Relaxed crystal structures

NiCoFe4O8 (C2/m), relaxed in r2SCAN+U:
{"group": "C2/m", "cell": {"a": 10.269, "b": 5.944, "c": 5.895, "beta": 125.22}, "sites": [["Co", "2d", 0, 0.5, 0.5], ["Ni", "2b", 0, 0.5, 0], ["Fe", "4i", 0.1202, 0, 0.8707], ["Fe", "4f", 0.25, 0.25, 0.5], ["O", "4i", 0.2495, 0, 0.265], ["O", "4i", 0.2525, 0, 0.7392], ["O", "8j", 0.9894, 0.2574, 0.74]]}

BaCoFe6O11 (R-3m), relaxed in r2SCAN+U:
{"group": "R-3m", "cell": {"a": 5.873, "c": 43.894}, "sites": [["Ba", "6c", 0, 0, 0.2994], ["Co", "3a", 0, 0, 0], ["Co", "3b", 0, 0, 0.5], ["Fe", "6c", 0, 0, 0.3768], ["Fe", "6c", 0, 0, 0.1519], ["Fe", "6c", 0, 0, 0.0639], ["Fe", "18h", 0.5036, 0.4964, 0.11], ["O", "6c", 0, 0, 0.4206], ["O", "6c", 0, 0, 0.1959], ["O", "18h", 0.1581, 0.8419, 0.0311], ["O", "18h", 0.8292, 0.1708, 0.0854], ["O", "18h", 0.1738, 0.8262, 0.1372]]}

CoFe5O8 (C2/m), relaxed in r2SCAN+U:
{"group": "C2/m", "cell": {"a": 10.336, "b": 5.971, "c": 5.901, "beta": 124.99}, "sites": [["Co", "2d", 0, 0.5, 0.5], ["Fe", "2b", 0, 0.5, 0], ["Fe", "4i", 0.1194, 0, 0.8689], ["Fe", "4f", 0.25, 0.25, 0.5], ["O", "4i", 0.2506, 0, 0.2652], ["O", "4i", 0.248, 0, 0.734], ["O", "8j", 0.9884, 0.2549, 0.7387]]}

CoFe5O8 (C2/m), relaxed in HSE06:
{"group": "C2/m", "cell": {"a": 10.306, "b": 5.951, "c": 5.889, "beta": 125.07}, "sites": [["Co", "2d", 0, 0.5, 0.5], ["Fe", "2b", 0, 0.5, 0], ["Fe", "4i", 0.1192, 0, 0.8689], ["Fe", "4f", 0.25, 0.25, 0.5], ["O", "4i", 0.2501, 0, 0.265], ["O", "4i", 0.2476, 0, 0.7342], ["O", "8j", 0.9885, 0.2544, 0.7391]]}

CoFe5O8 (P2/c), relaxed in r2SCAN+U:
{"group": "P2/n", "cell": {"a": 5.949, "b": 5.962, "c": 8.41, "beta": 89.97}, "sites": [["Co", "2f", 0.75, 0.7546, 0.25], ["Fe", "2d", 0, 0, 0.5], ["Fe", "2b", 0, 0.5, 0.5], ["Fe", "2e", 0.25, 0.7596, 0.25], ["Fe", "4g", 0.0049, 0.2553, 0.1246], ["O", "4g", 0.0079, 0.9904, 0.246], ["O", "4g", 0.0066, 0.5119, 0.2598], ["O", "4g", 0.2674, 0.2534, 0.9972], ["O", "4g", 0.7453, 0.2641, 0.9928]]}

CoFe5O8 (P2221), relaxed in r2SCAN+U:
{"group": "P222_1", "cell": {"a": 5.992, "b": 5.953, "c": 8.369}, "sites": [["Co", "2d", 0.5, 0.7527, 0.25], ["Fe", "2a", 0.2548, 0, 0], ["Fe", "2b", 0.2567, 0.5, 0], ["Fe", "2c", 0, 0.7534, 0.25], ["Fe", "4e", 0.7532, 0.2534, 0.1246], ["O", "4e", 0.7587, 0.9902, 0.2526], ["O", "4e", 0.7582, 0.5115, 0.2596], ["O", "4e", 0.0081, 0.2601, 0.9904], ["O", "4e", 0.4926, 0.2609, 0.9996]]}
